Relaxed point defects in Sr2Al2O5 (Ima2)

Each is one defect in a periodic cell, named by the atoms that it adds and removes. Nearby atoms may have rearranged, and its site needn't be the most stable one. Unless it was free, the lattice is the bulk crystal's, which may come from another functional.

Bi in place of one Al atom (Al19BiO50Sr20, charge +2), loosely relaxed in r2SCAN:
90
Lattice="-7.4335 2.7735 8.1345 7.4335 2.7735 8.1345 -7.4335 8.3206 -2.7115" pbc="T T T"
O -2.097 3.087 -0.093
O -5.277 8.755 -0.138
Sr -5.705 5.34 0.027
Bi -7.435 8.323 -0.014
O -0.204 1.484 1.281
O -7.239 6.874 1.436
O -3.814 7.354 1.757
O -2.116 5.356 2.619
Sr -1.725 2.984 2.724
O -5.343 5.223 2.665
Sr -1.685 8.351 2.695
Al -3.754 5.962 2.827
Sr -9.153 8.243 2.888
Sr -5.717 8.423 2.885
O -0.093 6.911 4.043
O 0.085 4.196 4.072
O -7.316 6.912 4.084
O -7.551 9.725 4.088
O -0.192 1.447 4.15
O -3.754 6.578 4.458
O -11.127 10.061 4.453
Al 0.024 8.24 5.344
Sr -1.707 10.972 5.294
O 2.054 2.536 5.355
O -5.311 3.022 5.358
O -2.088 3.089 5.369
Sr -5.75 5.469 5.435
Sr -1.692 5.524 5.435
Sr 1.685 5.586 5.434
O -9.548 8.038 5.397
O -2.053 8.541 5.369
O -5.306 8.644 5.374
Al -3.683 2.373 5.532
Al -0.025 2.853 5.485
Al 3.698 3.157 5.536
Al -7.427 8.333 5.46
Sr -5.762 11.064 5.458
Al -3.703 7.938 5.555
Al -11.174 8.7 5.559
O 0.199 9.612 6.702
O -7.542 4.146 6.769
O 0.094 4.162 6.794
O -0.084 6.927 6.777
O -7.308 6.966 6.768
O -7.532 9.698 6.784
O 3.73 3.762 7.176
O -3.733 7.296 7.174
O -11.216 9.329 7.191
Sr -5.715 2.857 8.001
O -2.157 10.66 8.007
O -5.375 5.285 8.085
O -2.111 5.278 8.069
Al -0.007 5.506 8.135
Al -7.444 5.631 8.067
O 2.104 5.75 8.093
Sr -9.111 8.297 8.129
Sr -5.743 8.409 8.145
O -5.345 10.856 8.078
Al -7.433 11.092 8.13
O -9.524 11.329 8.084
Sr -1.683 2.833 8.169
Sr -1.702 8.215 8.162
Al 3.748 5.138 8.259
Al -3.742 5.92 8.256
Al -11.149 10.708 8.256
Al -3.721 11.478 8.253
O 0.084 4.16 9.494
O -0.102 6.893 9.498
O -7.339 6.95 9.485
O -7.522 9.727 9.485
O -7.332 12.461 9.489
O 3.787 4.537 9.904
O -3.688 6.573 9.876
O -3.639 12.075 9.885
Al -7.426 8.362 10.826
O -5.313 8.586 10.774
O -2.05 8.592 10.792
Sr -5.737 11.036 10.831
Sr -1.684 5.452 10.866
Sr 1.674 5.558 10.853
Sr -5.733 5.656 10.868
Al 0.012 8.231 10.905
Al -3.681 7.947 10.964
O -0.113 6.912 12.215
O -7.322 12.478 12.182
O -3.71 7.304 12.587
O -2.127 5.233 13.5
Al -0.004 5.524 13.52
O -5.341 10.785 13.471
Sr -1.682 8.373 13.581

Bi in place of one Al atom (Al19BiO50Sr20), loosely relaxed in r2SCAN:
90
Lattice="-7.4335 2.7735 8.1345 7.4335 2.7735 8.1345 -7.4335 8.3206 -2.7115" pbc="T T T"
O -2.675 3.514 -0.243
Bi -7.376 8.338 -0.004
Sr -5.662 5.28 0.116
O -0.25 1.653 1.168
O -7.206 6.709 1.563
O -3.805 7.358 1.748
Sr -1.739 3.039 2.64
O -4.874 4.88 2.559
O -1.909 5.491 2.645
Sr -1.637 8.365 2.713
Al -3.585 5.958 2.791
Sr -9.152 8.297 2.815
Sr -5.749 8.41 2.921
O 0.071 4.264 4.087
O -7.382 6.917 4.146
O -0.042 6.952 4.063
O -7.603 9.709 4.119
O -0.27 1.6 4.21
O -3.732 6.605 4.408
O -11.154 10.004 4.402
Sr -5.755 5.465 5.308
O -1.994 8.521 5.347
O -5.171 8.734 5.347
O 2.085 2.495 5.399
O -5.372 3.021 5.372
O -2.187 3.167 5.374
Sr -1.685 5.55 5.435
O -9.498 8.089 5.401
Al 0.007 8.232 5.374
Sr -1.684 10.995 5.353
Sr -5.821 11.054 5.418
Al -3.74 2.394 5.505
Al -0.16 2.866 5.472
Sr 1.659 5.551 5.477
Al -3.642 7.95 5.528
Al -7.602 8.313 5.457
Al 3.699 3.136 5.562
Al -11.146 8.677 5.573
O -7.522 4.167 6.738
O 0.27 9.471 6.65
O -0.001 4.11 6.791
O -7.303 6.949 6.791
O -0.106 6.856 6.792
O -7.521 9.665 6.773
O -3.686 7.285 7.139
O 3.731 3.795 7.182
O -11.213 9.393 7.161
O -2.336 10.556 7.937
O -12.452 11.744 7.897
Sr -5.721 2.816 8.048
O -5.313 5.278 7.997
O -2.132 5.225 8.098
Al -7.128 5.631 8.072
O 1.856 5.598 8.143
Sr -1.635 8.254 8.111
Sr -5.708 8.48 8.093
O -5.432 10.941 8.069
Al -7.43 11.101 8.142
O -9.421 11.243 8.145
Sr -1.725 2.803 8.196
Al -0.058 5.472 8.159
Al -3.714 5.939 8.248
Sr -9.082 8.36 8.179
Al -3.775 11.485 8.215
Al 3.541 5.168 8.261
Al -11.091 10.745 8.256
O -0.002 4.116 9.501
O -7.253 7.008 9.452
O -7.443 9.778 9.501
O -0.204 6.85 9.552
O -3.675 12.109 9.845
O 3.768 4.543 9.87
O -3.716 6.611 9.854
Sr 1.617 5.523 10.849
Al -7.389 8.408 10.825
O -5.327 8.616 10.79
O -2.133 8.643 10.832
Sr -1.74 5.397 10.891
Al -0.307 8.251 10.914
Sr -5.736 11.07 10.872
Sr -5.765 5.674 10.968
Al -3.727 7.95 10.978
O 0.07 4.178 12.223
O -0.168 6.948 12.204
O -7.309 12.505 12.177
O -3.724 7.26 12.577
O -2.128 5.231 13.539
Al 0.006 5.545 13.544
O -5.228 10.662 13.457
Sr -1.754 8.385 13.742

Bi in place of one Al atom (Al19BiO50Sr20, charge +1, atomic moments summing to 0.9 μB), relaxed in r2SCAN:
90
Lattice="-7.4335 2.7735 8.1345 7.4335 2.7735 8.1345 -7.4335 8.3206 -2.7115" pbc="T T T"
O -2.537 3.406 -0.186
O -5.159 8.855 -0.158
Bi -7.422 8.329 -0.007
Sr -5.676 5.302 0.113
O -0.214 1.591 1.208
O -7.23 6.778 1.518
O -3.787 7.359 1.762
Sr -1.743 3.032 2.636
O -4.98 4.976 2.589
O -1.936 5.455 2.64
Sr -1.647 8.367 2.712
Al -3.602 5.958 2.809
Sr -9.169 8.293 2.845
Sr -5.741 8.404 2.893
O 0.079 4.228 4.076
O -7.377 6.906 4.107
O -0.053 6.943 4.06
O -7.591 9.717 4.097
O -0.247 1.546 4.18
O -3.719 6.596 4.431
O -11.131 10.017 4.411
Sr -5.747 5.467 5.312
O -5.228 8.693 5.349
Sr -1.703 11 5.331
O 2.075 2.506 5.372
O -5.36 3.022 5.372
O -2.15 3.132 5.357
Sr -1.677 5.54 5.428
O -9.498 8.079 5.403
Al 0.026 8.239 5.369
O -2.014 8.541 5.368
Sr -5.813 11.052 5.425
Al -3.725 2.39 5.51
Al -0.116 2.862 5.471
Sr 1.661 5.561 5.459
Al -3.664 7.95 5.538
Al -7.545 8.319 5.455
Al 3.696 3.149 5.557
Al -11.146 8.686 5.567
O 0.252 9.527 6.683
O 0.025 4.129 6.788
O -7.518 4.175 6.763
O -7.284 6.95 6.774
O -0.097 6.892 6.783
O -7.533 9.682 6.773
O 3.707 3.786 7.184
O -3.712 7.303 7.158
O -11.212 9.372 7.168
Sr -5.708 2.811 8.038
O -5.319 5.264 8.028
O -2.278 10.605 7.961
O -2.115 5.262 8.08
Al -7.154 5.623 8.064
O 1.892 5.643 8.129
Sr -1.665 8.245 8.111
Sr -5.724 8.467 8.107
O -5.41 10.911 8.064
Al -7.435 11.104 8.137
O -9.475 11.296 8.114
Sr -1.711 2.821 8.185
Al -0.044 5.488 8.15
Al -3.718 5.941 8.249
Sr -9.089 8.343 8.161
Al -3.769 11.492 8.226
Al 3.565 5.164 8.263
Al -11.119 10.724 8.264
O -7.27 6.971 9.445
O 0.019 4.138 9.503
O -0.184 6.893 9.547
O -7.472 9.764 9.489
O 3.758 4.547 9.881
O -3.71 6.583 9.869
O -3.672 12.101 9.856
Al -7.399 8.397 10.827
O -5.332 8.604 10.781
O -2.124 8.634 10.801
Sr -1.723 5.422 10.887
Sr 1.629 5.544 10.85
Sr -5.75 5.663 10.942
Al -0.278 8.259 10.915
Sr -5.74 11.062 10.854
Al -3.723 7.942 10.972
O 0.077 4.169 12.217
O -0.167 6.945 12.214
O -7.312 12.499 12.191
O -3.718 7.281 12.585
O -2.123 5.245 13.537
Al 0.003 5.542 13.539
O -5.271 10.717 13.469
Sr -1.742 8.385 13.722
